Relaxed structures from a DFT study of an O vacancy in amorphous In-Zn oxide (In:Zn = 1:1)

They can include metastable forms and reference structures, such as a clean host or a free molecule. Learned potentials proposed many of the starting structures, and made any amorphous part.

A periodic cell (In36O89Zn36, charge +2), relaxed in r2SCAN:
161
Lattice="12.6765 0 0 0 12.6765 0 0 0 12.6765" pbc="T T T"
In 7.777 3.225 0.035
In 5.162 1.543 0.086
O 11.588 9.185 0.202
Zn 12.58 10.926 0.19
Zn 1.752 1.64 0.491
Zn 10.425 5.774 0.706
Zn 6.988 10.232 0.79
In 1.113 5.199 0.856
O 0.949 7.379 0.889
O 5.683 6.52 0.969
In 4.351 4.904 1.055
O 8.81 4.72 1.199
Zn 11.4 0.81 1.384
Zn 7.667 6.286 1.417
O 3.555 9.746 1.511
O 9.321 0.105 1.579
Zn 2.496 8.127 1.697
O 1.743 3.21 1.82
O 8.892 9.683 1.781
O 2.299 0.348 1.87
O 11.098 2.598 1.942
Zn 12.096 8.238 1.907
O 12.225 11.839 1.919
In 4.065 11.861 1.88
O 7.544 2.381 1.967
O 4.927 1.159 2.139
O 10.527 7.042 2.134
O 6.253 11.335 2.126
Zn 7.437 0.422 2.315
O 3.386 6.436 2.51
Zn 5.361 7.417 2.62
In 10.284 11.15 2.569
Zn 3.291 2.289 2.67
Zn 9.406 3.196 2.662
O 0.316 5.497 2.716
O 4.707 3.854 2.85
In 0.005 3.429 3.197
O 7.449 7.063 3.191
Zn 0.989 12.632 3.168
In 9.244 8.33 3.342
Zn 6.646 3.362 3.382
O 11.289 9.409 3.377
O 1.642 8.584 3.504
Zn 11.286 6.117 3.744
Zn 3.271 9.6 3.797
O 10.785 4.249 3.932
O 5.078 8.755 3.881
In 1.779 6.403 4.046
In 6.347 10.533 4.066
O 4.05 11.452 4.082
O 0.318 1.601 4.19
O 6.909 0.056 4.268
Zn 4.523 5.104 4.291
O 8.421 2.813 4.408
Zn 0.253 9.736 4.412
O 10.275 12.225 4.402
O 3.27 1.687 4.529
O 8.288 9.827 4.611
In 4.994 0.689 4.751
O 6.371 4.714 4.813
O 0.911 11.614 4.844
O 1.296 4.351 4.884
O 9.792 7.034 4.948
In 7.88 6.156 5.091
O 12.604 6.785 5.084
O 3.66 6.328 5.439
In 11.833 0.54 5.57
In 8.094 1.155 5.627
In 1.917 2.617 5.735
In 9.983 3.62 5.686
O 2.995 9.374 5.927
In 9.578 10.96 5.884
In 4.771 8.198 5.957
Zn 11.197 7.82 6.128
O 5.954 10.082 6.102
In 2.681 11.45 6.063
O 6.222 2.085 6.29
Zn 0.311 5.342 6.327
O 6.769 7.416 6.336
O 12.614 9.19 6.273
O 10.075 1.661 6.423
Zn 7.7 9.094 6.597
Zn 6.754 3.984 6.686
O 8.601 4.834 6.681
O 4.45 12.585 6.73
Zn 1.619 8.298 6.814
O 0.435 1.769 6.949
O 3.381 3.428 7.045
O 11.468 4.377 6.996
O 9.621 9.184 6.992
O 8.094 12.166 6.972
O 11.04 11.926 7.093
O 1.639 6.282 7.424
Zn 12.351 10.594 7.511
In 3.642 5.482 7.58
In 4.679 1.932 7.733
In 6.117 11.401 7.67
O 1.423 11.552 7.774
O 5.831 5.046 8.018
Zn 9.978 5.532 8.049
O 4.471 7.54 7.992
O 11.399 7.033 8.061
In 9.694 0.506 8.323
In 6.549 7.132 8.444
In 12.001 3.118 8.534
O 6.848 9.499 8.609
In 1.137 0.796 8.661
O 1.725 8.663 8.786
O 8.347 2.03 8.86
O 8.67 6.846 8.883
Zn 0.533 7.082 8.855
In 10.162 8.472 8.886
O 3.176 1.225 9.008
O 11.522 1.187 9.254
O 11.83 9.98 9.339
Zn 3.625 8.58 9.36
O 1.008 2.85 9.646
O 10.698 4.408 9.634
O 5.923 12.212 9.584
O 5.368 2.514 9.654
O 3.618 4.979 9.743
In 1.289 10.425 9.834
Zn 6.927 1.239 9.914
O 3.492 10.491 10.017
O 8.959 12.095 9.962
Zn 9.265 3.145 10.099
In 5.798 4.483 10.173
In 2.923 3.099 10.295
In 7.301 10.485 10.421
Zn 10.506 10.925 10.387
O 6.294 6.543 10.457
O 9.261 9.312 10.493
O 1.299 12.434 10.481
In 3.727 12.543 10.481
O 0.697 6.643 10.726
Zn 11.713 5.584 10.842
O 7.869 4.333 10.87
In 8.421 6.366 10.936
Zn 12.24 0.64 11.011
Zn 2.698 6.285 10.97
O 3.734 7.881 11.251
O 10.347 6.78 11.613
O 3.252 1.77 11.844
O 7.08 1.253 11.923
O 9.63 2.276 11.886
Zn 0.399 8.214 11.89
O 5.894 9.564 11.944
O 1.377 9.946 11.924
O 11.114 11.967 11.893
Zn 5.731 7.628 11.978
In 9.052 0.174 12.107
In 3.723 9.888 12.081
O 8.236 10.933 12.225
O 5.586 3.678 12.446
O 2.775 4.91 12.359
O 4.394 12.044 12.409
O 12.616 1.591 12.596
O 11.952 4.759 12.622
O 7.93 7.556 12.622
In 9.561 8.885 12.558
Zn 11.266 2.996 12.651

A periodic cell (In36O89Zn36, charge +2), relaxed in HSE06:
161
Lattice="12.6765 0 0 0 12.6765 0 0 0 12.6765" pbc="T T T"
In 7.77 3.223 0.041
In 5.146 1.558 0.05
O 11.57 9.17 0.183
Zn 12.558 10.914 0.176
Zn 1.751 1.649 0.489
Zn 10.409 5.769 0.71
Zn 6.99 10.252 0.776
In 1.107 5.2 0.88
O 0.947 7.382 0.914
O 5.682 6.537 0.975
In 4.374 4.918 1.065
O 8.791 4.721 1.196
Zn 11.389 0.799 1.367
Zn 7.666 6.303 1.418
O 3.549 9.755 1.493
O 9.322 0.087 1.566
Zn 2.498 8.125 1.728
O 1.734 3.205 1.824
O 8.919 9.676 1.769
O 2.314 0.359 1.877
Zn 12.07 8.23 1.89
O 12.223 11.831 1.909
In 4.071 11.867 1.862
O 7.56 2.388 1.971
O 11.107 2.586 1.957
O 4.933 1.158 2.082
O 6.259 11.33 2.134
O 10.523 7.026 2.151
Zn 7.426 0.431 2.311
O 3.414 6.441 2.563
Zn 5.369 7.425 2.636
In 10.296 11.143 2.561
Zn 3.303 2.283 2.664
Zn 9.411 3.184 2.67
O 0.334 5.48 2.739
O 4.719 3.861 2.839
In 0.013 3.417 3.206
O 7.463 7.077 3.197
Zn 0.991 12.626 3.163
In 9.254 8.338 3.341
Zn 6.648 3.372 3.381
O 11.296 9.405 3.364
O 1.676 8.572 3.537
Zn 11.287 6.101 3.757
Zn 3.29 9.608 3.817
O 5.093 8.763 3.903
O 10.799 4.229 3.951
In 1.783 6.398 4.059
In 6.352 10.539 4.069
O 4.065 11.46 4.058
O 0.313 1.59 4.194
O 6.888 0.077 4.276
Zn 4.523 5.111 4.288
O 8.413 2.82 4.423
Zn 0.262 9.727 4.406
O 10.312 12.195 4.392
O 3.309 1.734 4.542
O 8.291 9.842 4.603
In 4.971 0.655 4.762
O 6.38 4.742 4.808
O 0.956 11.595 4.832
O 1.31 4.339 4.896
O 9.788 7.05 4.946
In 7.884 6.177 5.093
O 12.614 6.773 5.088
O 3.667 6.323 5.466
In 11.817 0.554 5.564
In 8.059 1.179 5.641
In 1.925 2.613 5.741
In 9.98 3.62 5.694
In 9.566 10.981 5.876
In 4.78 8.195 5.968
O 3.021 9.379 5.951
Zn 11.208 7.819 6.127
O 5.961 10.093 6.101
In 2.67 11.431 6.087
O 6.212 2.097 6.31
Zn 0.32 5.333 6.332
O 6.774 7.421 6.35
O 12.62 9.189 6.269
O 10.054 1.658 6.404
Zn 7.7 9.103 6.599
Zn 6.75 4.009 6.676
O 8.611 4.847 6.669
O 4.437 12.572 6.724
Zn 1.625 8.302 6.819
O 0.449 1.75 6.934
O 11.475 4.355 7.003
O 9.618 9.215 6.991
O 8.087 12.181 6.957
O 3.36 3.419 7.088
O 11.031 11.941 7.078
O 1.642 6.277 7.44
Zn 12.331 10.596 7.503
In 3.638 5.483 7.591
In 4.674 1.925 7.723
In 6.126 11.398 7.667
O 1.413 11.544 7.776
O 5.821 5.049 8.027
O 4.48 7.54 7.995
Zn 9.983 5.531 8.059
O 11.383 7.046 8.066
In 9.692 0.512 8.317
In 6.545 7.119 8.446
In 12.008 3.114 8.538
In 1.133 0.785 8.645
O 6.854 9.511 8.61
O 1.718 8.669 8.787
O 8.356 2.025 8.87
O 8.661 6.85 8.89
Zn 0.526 7.09 8.858
In 10.141 8.482 8.869
O 3.181 1.185 8.986
O 11.518 1.194 9.238
O 11.821 9.984 9.329
Zn 3.615 8.58 9.362
O 5.348 2.522 9.64
O 1.025 2.827 9.61
O 10.71 4.394 9.635
O 5.926 12.205 9.565
O 3.615 4.959 9.759
In 1.276 10.421 9.83
Zn 6.92 1.237 9.91
O 3.475 10.493 10.024
O 8.961 12.101 9.951
Zn 9.264 3.143 10.118
In 2.948 3.056 10.217
In 5.794 4.48 10.177
In 7.3 10.489 10.412
Zn 10.496 10.922 10.383
O 6.293 6.534 10.451
O 9.262 9.307 10.487
O 1.292 12.431 10.457
In 3.697 12.529 10.48
O 0.692 6.637 10.725
O 7.859 4.332 10.876
Zn 11.707 5.58 10.863
In 8.411 6.359 10.932
Zn 12.242 0.64 11
Zn 2.697 6.273 10.988
O 3.731 7.886 11.247
O 10.323 6.756 11.617
O 3.248 1.784 11.812
O 7.07 1.258 11.921
O 9.622 2.275 11.905
Zn 0.414 8.205 11.903
O 5.894 9.572 11.932
O 1.364 9.945 11.907
O 11.107 11.974 11.88
Zn 5.73 7.632 11.969
In 9.048 0.175 12.099
In 3.724 9.885 12.074
O 8.236 10.939 12.203
O 5.588 3.683 12.445
O 2.784 4.973 12.431
O 4.37 12.044 12.391
In 9.551 8.879 12.544
O 12.611 1.586 12.589
O 11.956 4.76 12.643
O 7.931 7.555 12.606
Zn 11.27 2.994 12.674

A periodic cell (In36O89Zn36, charge +2), relaxed in r2SCAN:
161
Lattice="12.6765 0 0 0 12.6765 0 0 0 12.6765" pbc="T T T"
In 7.77 3.253 0.094
O 11.412 9.047 0.102
Zn 12.458 10.747 0.25
Zn 6.296 10.859 0.322
Zn 1.788 1.616 0.529
O 0.836 7.249 0.58
In 1.132 5.113 0.788
O 5.614 6.789 0.891
In 4.402 5.079 0.965
Zn 11.668 7.378 1.102
O 3.563 9.55 1.375
Zn 7.549 6.549 1.522
O 2.052 0.047 1.638
O 9.74 0.355 1.555
Zn 11.718 0.892 1.569
Zn 2.007 8.307 1.589
O 8.184 4.674 1.66
O 1.764 3.164 1.839
O 7.446 2.133 1.911
O 10.9 2.969 1.904
O 9.064 9.807 1.933
In 3.854 11.822 1.864
O 4.715 1.184 1.973
O 12.2 11.645 1.968
O 5.991 11.316 2.121
Zn 10.066 4.796 2.209
Zn 4.724 7.9 2.171
O 3.193 6.559 2.256
O 10.425 6.785 2.317
Zn 6.62 0.511 2.366
Zn 9.353 1.937 2.627
Zn 3.443 2.596 2.702
O 4.841 4.039 2.732
O 0.403 5.524 2.689
In 10.255 11.317 2.701
In 0.039 3.461 3.234
Zn 7.078 3.65 3.152
Zn 0.993 12.466 3.16
O 7.608 7.183 3.319
In 9.331 8.399 3.445
O 1.543 8.767 3.417
O 12.482 1.4 3.67
O 4.979 8.809 3.805
Zn 3.171 9.642 3.898
O 10.948 4.476 4.027
Zn 11.542 6.348 3.956
In 1.94 6.353 3.966
In 6.363 10.449 4.029
O 10.902 9.833 4.144
O 3.766 11.546 4.083
O 8.608 2.628 4.29
Zn 4.824 5.157 4.278
O 6.71 12.661 4.284
Zn 0.158 9.735 4.412
O 3.26 1.804 4.464
O 9.892 12.504 4.464
O 6.604 4.654 4.775
O 8.192 9.777 4.754
In 4.869 0.665 4.905
O 1.319 4.256 4.851
O 0.802 11.695 4.914
In 7.998 6.224 5.137
O 9.947 7.095 5.056
O 0.296 6.889 5.162
O 3.768 6.303 5.316
In 11.811 0.572 5.509
In 8.19 0.972 5.503
In 10.025 3.597 5.606
In 9.737 10.81 5.796
In 2.114 2.715 5.892
In 4.806 8.205 5.902
O 2.956 9.321 5.93
O 5.8 10.126 6.04
In 2.584 11.395 6.111
O 6.286 1.992 6.326
Zn 0.371 5.323 6.317
O 6.804 7.453 6.323
Zn 11.134 7.98 6.293
O 12.631 9.221 6.304
O 10.163 1.724 6.497
O 8.674 4.8 6.637
Zn 6.857 3.897 6.663
Zn 1.558 8.173 6.703
Zn 7.74 9.142 6.701
O 0.544 1.701 6.796
O 4.339 12.58 6.803
O 11.541 4.337 6.931
O 11.047 11.939 7.023
O 8.119 12.119 6.968
O 3.599 3.427 7.097
O 9.667 9.21 7.193
O 1.765 6.169 7.406
Zn 12.297 10.595 7.538
In 3.767 5.477 7.6
In 6.113 11.419 7.592
O 1.38 11.546 7.821
In 4.825 1.89 7.857
O 4.531 7.507 7.935
O 5.939 4.998 8.004
Zn 10.037 5.514 8.006
O 11.465 6.981 7.99
In 9.685 0.499 8.273
In 6.614 7.098 8.409
In 11.949 3.046 8.469
O 6.824 9.539 8.517
In 1.149 0.806 8.654
O 1.701 8.637 8.713
O 8.686 6.803 8.821
Zn 0.584 6.987 8.764
O 8.362 2.045 8.856
O 3.205 1.245 9.027
In 10.262 8.321 9.112
Zn 3.587 8.547 9.236
O 11.585 1.108 9.252
O 11.831 9.963 9.371
O 1.043 2.871 9.498
O 5.914 12.247 9.523
O 10.704 4.339 9.579
O 3.713 4.952 9.738
O 5.426 2.505 9.776
In 1.263 10.411 9.793
Zn 7.008 1.206 9.939
O 3.44 10.479 9.958
O 8.944 12.179 9.992
Zn 9.25 3.159 10.104
In 5.884 4.499 10.192
In 2.918 3.116 10.29
In 7.338 10.564 10.291
Zn 10.488 10.964 10.305
O 6.41 6.548 10.43
O 9.157 9.441 10.497
O 1.331 12.429 10.494
In 3.717 12.508 10.474
O 0.759 6.528 10.597
Zn 11.72 5.515 10.826
Zn 2.685 6.232 10.919
In 8.586 6.409 10.936
O 10.583 7.073 10.898
O 7.962 4.395 10.973
Zn 12.286 0.575 11.088
O 3.744 7.818 11.113
Zn 0.217 8.156 11.594
O 5.829 9.595 11.635
O 3.216 1.717 11.814
Zn 5.754 7.68 11.818
O 7.077 1.269 11.931
O 9.605 2.324 11.91
O 1.285 9.836 11.882
O 11.106 11.894 11.874
In 3.591 9.761 11.956
In 9.126 0.232 12.16
O 2.805 4.809 12.293
O 8.061 11.092 12.309
O 5.612 3.761 12.42
O 4.495 11.947 12.401
In 5.136 1.652 12.635
Zn 11.248 3.074 12.617
O 11.93 4.832 12.607
O 8.126 7.522 12.631
In 9.306 9.246 12.619
O 12.599 1.637 12.662

A periodic cell (In36O89Zn36, charge +2), relaxed in r2SCAN:
161
Lattice="12.6765 0 0 0 12.6765 0 0 0 12.6765" pbc="T T T"
Zn 11.245 3.071 0.042
O 11.924 4.843 0.023
O 11.544 9.283 0.115
Zn 12.606 10.949 0.133
Zn 1.856 1.831 0.473
O 8.591 5.176 0.537
Zn 10.391 5.918 0.608
Zn 6.961 10.184 0.742
O 5.568 6.699 0.928
O 0.777 7.442 0.861
In 4.354 4.983 1.026
In 1.093 5.313 0.965
Zn 11.9 0.835 1.286
Zn 7.537 6.562 1.415
O 3.648 9.6 1.457
O 9.083 0.244 1.723
Zn 2.237 8.299 1.654
Zn 11.998 8.356 1.849
O 8.898 9.793 1.792
In 4.055 11.835 1.839
O 2.362 0.469 1.857
O 7.552 2.502 1.879
O 1.74 3.302 1.879
O 12.295 11.812 1.929
O 5.07 1.098 2.028
O 11.164 2.45 1.969
O 10.487 7.114 2.072
O 6.153 11.194 2.115
Zn 7.089 0.422 2.242
Zn 4.832 7.761 2.311
O 3.197 6.516 2.411
In 10.248 11.304 2.541
Zn 9.399 2.132 2.619
Zn 3.375 2.359 2.663
O 4.728 3.906 2.804
O 0.275 5.637 2.857
Zn 1.143 0.055 3.236
O 7.634 7.089 3.236
Zn 6.811 3.444 3.348
In 0.033 3.465 3.259
In 9.292 8.418 3.347
O 11.255 9.513 3.292
O 1.587 8.721 3.491
Zn 11.154 6.066 3.604
O 5.03 8.737 3.888
Zn 3.234 9.643 3.886
O 10.902 4.235 3.991
O 3.967 11.489 4.045
In 1.845 6.444 4.096
In 6.379 10.457 4.066
O 0.35 1.618 4.214
O 6.859 12.657 4.242
O 8.514 2.6 4.322
Zn 4.618 5.065 4.33
Zn 0.187 9.903 4.316
O 10.27 12.231 4.446
O 3.316 1.705 4.483
O 8.315 9.807 4.676
In 4.992 0.651 4.791
O 6.476 4.681 4.785
O 1.344 4.343 4.877
O 9.988 7.036 4.914
O 0.939 11.694 4.861
In 7.971 6.19 5.086
O 3.687 6.266 5.451
In 11.854 0.56 5.594
In 8.123 1.022 5.609
In 9.983 3.568 5.641
O 0.503 7.005 5.609
In 1.985 2.619 5.747
O 2.987 9.381 5.943
In 9.675 10.874 5.934
In 4.772 8.142 5.96
O 12.331 9.422 6.136
O 5.924 10.036 6.09
In 2.676 11.45 6.103
Zn 11.229 7.806 6.197
O 6.278 2.019 6.279
O 6.804 7.387 6.345
O 10.083 1.64 6.413
Zn 0.386 5.236 6.384
O 8.626 4.824 6.622
Zn 1.381 8.474 6.606
Zn 6.798 3.936 6.673
Zn 7.694 9.088 6.681
O 4.454 12.537 6.734
O 0.488 1.787 6.952
O 3.511 3.335 7.011
O 11.433 4.371 6.985
O 8.113 12.087 6.98
O 9.597 9.144 7.104
O 11.041 11.971 7.134
In 3.646 5.382 7.626
Zn 12.28 10.604 7.6
In 6.122 11.349 7.664
In 4.758 1.844 7.752
O 1.391 11.505 7.78
O 1.553 5.433 7.924
O 5.851 4.984 7.998
O 4.482 7.444 7.967
Zn 10 5.508 8.062
O 11.43 7.039 8.076
In 9.709 0.547 8.319
In 6.59 7.051 8.449
In 12.138 3.216 8.537
O 1.675 8.581 8.573
O 6.824 9.485 8.619
In 1.102 0.747 8.655
O 8.343 2.054 8.809
Zn 0.633 6.909 8.756
O 3.164 1.159 8.951
O 8.69 6.776 8.957
In 10.167 8.388 9.01
O 11.527 1.256 9.23
Zn 3.579 8.536 9.243
O 11.842 9.997 9.42
O 5.928 12.214 9.558
O 5.342 2.451 9.682
O 1.01 2.714 9.747
O 10.765 4.404 9.663
O 3.697 4.939 9.817
In 1.291 10.345 9.793
Zn 6.976 1.224 9.894
O 3.455 10.45 9.915
O 8.976 12.209 10.013
Zn 9.325 3.126 10.054
In 2.957 3.052 10.175
In 5.807 4.444 10.153
In 7.311 10.547 10.404
Zn 10.528 11.036 10.41
O 6.315 6.506 10.465
O 9.262 9.469 10.457
O 1.276 12.375 10.479
In 3.659 12.505 10.458
O 7.852 4.256 10.692
O 0.697 6.68 10.706
Zn 11.729 5.62 10.854
Zn 12.275 0.757 10.977
Zn 2.671 6.252 10.963
In 8.399 6.277 11.083
O 3.707 7.876 11.133
O 10.368 6.937 11.473
O 3.275 1.793 11.798
Zn 5.706 7.69 11.85
Zn 0.282 8.224 11.813
O 5.866 9.628 11.845
O 7.09 1.297 11.899
O 9.646 2.338 11.919
O 1.395 9.91 11.912
In 3.708 9.853 12.002
O 11.14 12.112 11.953
In 9.052 0.259 12.18
O 8.211 11.026 12.248
O 5.573 3.741 12.418
O 2.714 4.98 12.431
O 4.293 11.993 12.376
O 0.065 1.788 12.499
In 9.514 9.023 12.519
In 7.771 3.331 12.639
O 7.853 7.785 12.562
In 5.17 1.601 12.66

A periodic cell (In36O89Zn36, charge +2), relaxed in HSE06:
161
Lattice="12.6765 0 0 0 12.6765 0 0 0 12.6765" pbc="T T T"
O 11.919 4.844 0.049
Zn 11.24 3.072 0.083
O 11.522 9.268 0.098
Zn 12.588 10.934 0.127
Zn 1.839 1.859 0.492
O 8.565 5.162 0.547
Zn 10.36 5.91 0.616
Zn 6.967 10.217 0.72
O 5.563 6.721 0.932
O 0.773 7.445 0.886
In 4.371 5.008 1.025
In 1.078 5.319 0.99
Zn 11.877 0.823 1.279
Zn 7.527 6.569 1.414
O 3.661 9.573 1.435
O 9.094 0.228 1.711
Zn 2.225 8.298 1.696
Zn 11.964 8.347 1.832
O 8.923 9.779 1.773
In 4.065 11.852 1.827
O 2.376 0.486 1.868
O 5.069 1.111 1.95
O 7.563 2.5 1.875
O 1.736 3.31 1.891
O 12.298 11.803 1.922
O 11.171 2.44 1.995
O 10.484 7.089 2.092
O 6.162 11.204 2.109
Zn 7.075 0.444 2.232
Zn 4.798 7.819 2.284
O 3.217 6.524 2.464
In 10.258 11.288 2.525
Zn 9.398 2.107 2.626
Zn 3.397 2.367 2.664
O 4.748 3.927 2.777
O 0.295 5.623 2.884
Zn 1.15 0.047 3.237
O 7.664 7.08 3.241
Zn 6.816 3.448 3.342
In 0.053 3.454 3.283
In 9.298 8.416 3.343
O 11.257 9.504 3.286
O 1.618 8.732 3.525
Zn 11.157 6.051 3.619
O 5.048 8.749 3.898
Zn 3.254 9.663 3.921
O 10.936 4.22 4.026
O 3.991 11.502 4.003
In 1.857 6.434 4.113
In 6.381 10.471 4.054
O 6.834 0.011 4.245
O 0.356 1.604 4.213
O 8.51 2.602 4.33
Zn 4.641 5.104 4.295
Zn 0.191 9.904 4.312
O 10.328 12.203 4.418
O 3.374 1.777 4.507
O 8.316 9.826 4.649
In 4.963 0.613 4.813
O 6.487 4.693 4.781
O 1.367 4.324 4.898
O 9.986 7.044 4.918
O 0.986 11.683 4.868
In 7.98 6.194 5.088
O 3.707 6.26 5.466
In 11.848 0.57 5.581
In 8.074 1.062 5.629
In 9.988 3.563 5.649
O 0.519 6.991 5.609
In 2.008 2.617 5.773
In 9.655 10.913 5.905
In 4.792 8.139 5.956
O 3.019 9.392 5.969
O 12.367 9.412 6.136
O 5.939 10.046 6.075
Zn 11.248 7.813 6.186
In 2.648 11.428 6.164
O 6.253 2.022 6.318
O 6.815 7.384 6.345
O 10.069 1.633 6.389
Zn 0.406 5.228 6.397
O 8.635 4.822 6.608
Zn 1.402 8.463 6.599
Zn 7.71 9.083 6.647
Zn 6.785 3.955 6.672
O 4.427 12.512 6.736
O 0.5 1.768 6.932
O 8.118 12.102 6.944
O 11.446 4.354 6.995
O 3.464 3.297 7.133
O 9.61 9.184 7.073
O 11.035 11.986 7.109
In 3.658 5.386 7.638
Zn 12.246 10.601 7.585
In 6.152 11.325 7.649
In 4.743 1.79 7.775
O 1.361 11.499 7.81
O 1.582 5.471 7.923
O 5.842 5.001 8.002
O 4.492 7.459 7.959
Zn 10.008 5.509 8.067
O 11.414 7.053 8.073
In 9.716 0.551 8.306
In 12.132 3.213 8.545
In 6.589 7.077 8.452
In 1.07 0.746 8.642
O 1.672 8.581 8.571
O 6.853 9.447 8.601
O 8.368 2.053 8.81
Zn 0.62 6.918 8.766
O 3.15 1.094 8.973
O 8.686 6.78 8.953
In 10.133 8.403 8.967
O 11.537 1.26 9.211
Zn 3.569 8.548 9.235
O 11.831 9.992 9.406
O 6.064 12.171 9.505
O 5.332 2.449 9.675
O 1.027 2.709 9.704
O 10.773 4.397 9.666
O 3.7 4.921 9.835
In 1.261 10.317 9.786
Zn 6.988 1.209 9.879
O 3.413 10.476 9.937
O 9.03 12.224 10.007
In 2.978 3.025 10.089
Zn 9.324 3.125 10.073
In 5.809 4.443 10.141
O 9.261 9.457 10.443
In 7.32 10.547 10.379
Zn 10.532 11.024 10.419
O 6.32 6.498 10.452
O 1.208 12.367 10.475
In 3.406 12.516 10.584
O 7.844 4.255 10.699
O 0.69 6.673 10.709
Zn 11.719 5.617 10.881
Zn 12.228 0.776 10.981
Zn 2.672 6.245 10.975
In 8.391 6.269 11.074
O 3.716 7.877 11.114
O 10.342 6.907 11.492
O 3.251 1.812 11.779
Zn 5.725 7.691 11.841
Zn 0.295 8.214 11.83
O 5.878 9.634 11.827
O 7.083 1.301 11.891
O 9.641 2.336 11.936
O 1.381 9.907 11.895
In 3.724 9.832 11.989
O 11.132 12.115 11.964
In 9.049 0.258 12.17
O 8.223 11.025 12.217
O 5.57 3.752 12.407
O 4.233 11.963 12.38
O 0.053 1.785 12.503
O 2.715 5.043 12.491
O 7.855 7.772 12.546
In 9.5 9.013 12.498
In 5.161 1.634 12.608
In 7.764 3.326 12.639

A periodic cell (In36O89Zn36, charge +2), relaxed in r2SCAN:
161
Lattice="12.6765 0 0 0 12.6765 0 0 0 12.6765" pbc="T T T"
In 7.771 3.251 0.081
Zn 12.426 10.724 0.237
Zn 6.297 10.88 0.295
Zn 1.798 1.638 0.512
Zn 11.38 7.077 0.539
O 0.763 7.244 0.564
In 1.162 5.159 0.797
In 4.406 5.073 0.949
O 5.603 6.794 0.88
O 3.517 9.548 1.367
O 9.749 0.363 1.536
Zn 11.726 0.903 1.525
Zn 7.531 6.562 1.516
O 2.061 0.072 1.626
O 8.167 4.681 1.641
Zn 1.891 8.327 1.583
O 1.785 3.173 1.824
O 7.455 2.129 1.898
O 10.906 2.981 1.889
O 9.054 9.841 1.93
O 12.209 11.661 1.939
In 3.852 11.825 1.851
O 4.728 1.182 1.96
Zn 4.657 7.913 2.128
O 5.988 11.308 2.103
Zn 10.039 4.803 2.224
O 3.168 6.54 2.219
O 10.453 6.775 2.181
Zn 6.632 0.503 2.35
Zn 9.364 1.943 2.609
Zn 3.457 2.596 2.692
O 4.864 4.039 2.718
O 0.442 5.502 2.697
In 10.273 11.333 2.692
Zn 7.076 3.649 3.132
Zn 0.995 12.469 3.142
In 0.054 3.459 3.224
O 7.648 7.204 3.301
In 9.403 8.383 3.376
O 1.574 8.761 3.432
O 12.487 1.403 3.653
Zn 11.597 6.381 3.806
O 5.003 8.799 3.774
Zn 3.203 9.645 3.88
O 10.964 4.497 4.004
In 1.962 6.36 3.965
In 6.424 10.414 3.986
O 10.933 9.84 4.115
O 3.752 11.557 4.066
O 8.624 2.628 4.277
Zn 4.85 5.164 4.259
O 6.735 12.644 4.264
Zn 0.177 9.722 4.409
O 3.293 1.81 4.459
O 9.907 12.502 4.461
O 8.237 9.747 4.735
O 1.34 4.252 4.848
O 6.634 4.672 4.754
In 4.89 0.644 4.878
O 0.805 11.694 4.898
O 10.001 7.088 4.992
In 8.039 6.243 5.109
O 0.287 6.894 5.124
O 3.795 6.309 5.298
In 11.823 0.57 5.492
In 8.209 0.968 5.486
In 10.043 3.61 5.578
In 9.769 10.787 5.776
In 2.141 2.716 5.884
In 4.839 8.21 5.881
O 2.989 9.33 5.92
O 5.84 10.125 6.002
In 2.592 11.401 6.088
O 6.311 1.995 6.303
Zn 0.376 5.333 6.276
O 6.836 7.447 6.316
Zn 11.164 7.937 6.277
O 12.647 9.206 6.303
O 10.196 1.74 6.492
Zn 6.874 3.909 6.636
O 8.695 4.816 6.62
Zn 1.593 8.187 6.689
Zn 7.772 9.139 6.68
O 0.559 1.704 6.777
O 4.361 12.575 6.783
O 11.551 4.357 6.91
O 11.061 11.931 7.006
O 8.138 12.115 6.95
O 3.624 3.435 7.087
O 9.7 9.182 7.182
O 1.784 6.186 7.365
Zn 12.303 10.583 7.53
In 3.788 5.488 7.577
In 6.132 11.414 7.563
In 4.846 1.888 7.83
O 1.389 11.544 7.803
O 4.556 7.514 7.917
O 5.962 5.005 7.99
Zn 10.048 5.503 7.996
O 11.474 6.98 8.028
In 9.698 0.487 8.254
In 11.953 3.019 8.406
In 6.643 7.1 8.4
O 6.846 9.532 8.494
In 1.161 0.805 8.634
Zn 0.623 6.993 8.737
O 1.727 8.645 8.706
O 8.382 2.036 8.843
O 8.724 6.796 8.858
O 3.217 1.247 8.997
In 10.283 8.315 9.13
O 11.601 1.096 9.226
Zn 3.616 8.558 9.222
O 11.846 9.954 9.368
O 1.043 2.881 9.466
O 10.727 4.314 9.549
O 5.93 12.242 9.498
O 3.723 4.953 9.713
O 5.439 2.5 9.753
In 1.282 10.425 9.773
Zn 7.017 1.205 9.919
O 3.456 10.486 9.946
O 8.963 12.167 9.974
Zn 9.262 3.154 10.093
In 5.888 4.495 10.17
In 2.92 3.116 10.26
In 7.352 10.565 10.266
Zn 10.509 10.957 10.311
O 6.41 6.547 10.419
O 9.169 9.425 10.486
O 1.344 12.441 10.477
In 3.73 12.516 10.452
O 0.775 6.528 10.571
Zn 11.779 5.464 10.741
Zn 2.708 6.228 10.903
O 7.96 4.383 10.952
In 8.568 6.397 10.961
Zn 12.302 0.598 11.071
O 10.587 6.978 11.072
O 3.75 7.826 11.099
Zn 0.332 8.188 11.585
O 5.835 9.604 11.614
O 3.225 1.719 11.786
Zn 5.765 7.69 11.812
O 7.086 1.268 11.913
O 9.62 2.344 11.904
In 3.6 9.767 11.949
O 1.315 9.871 11.875
O 11.116 11.927 11.859
In 9.137 0.246 12.139
O 2.808 4.804 12.272
O 8.064 11.106 12.283
O 5.614 3.757 12.402
O 4.503 11.955 12.387
In 5.141 1.65 12.62
O 12.607 1.684 12.632
Zn 11.254 3.126 12.617
O 11.924 4.91 12.609
O 8.099 7.556 12.626
In 9.294 9.282 12.62
O 11.392 9.054 12.675
